Relaxed crystal structures

Cu2MgSnS4 (I-4), relaxed in r2SCAN+rVV10:
{"group": "I-4", "cell": {"a": 5.435, "c": 11.025}, "sites": [["Cu", "2a", 0, 0, 0], ["Cu", "2c", 0, 0.5, 0.25], ["Mg", "2d", 0, 0.5, 0.75], ["Sn", "2b", 0, 0, 0.5], ["S", "8g", 0.2714, 0.2492, 0.6254]]}
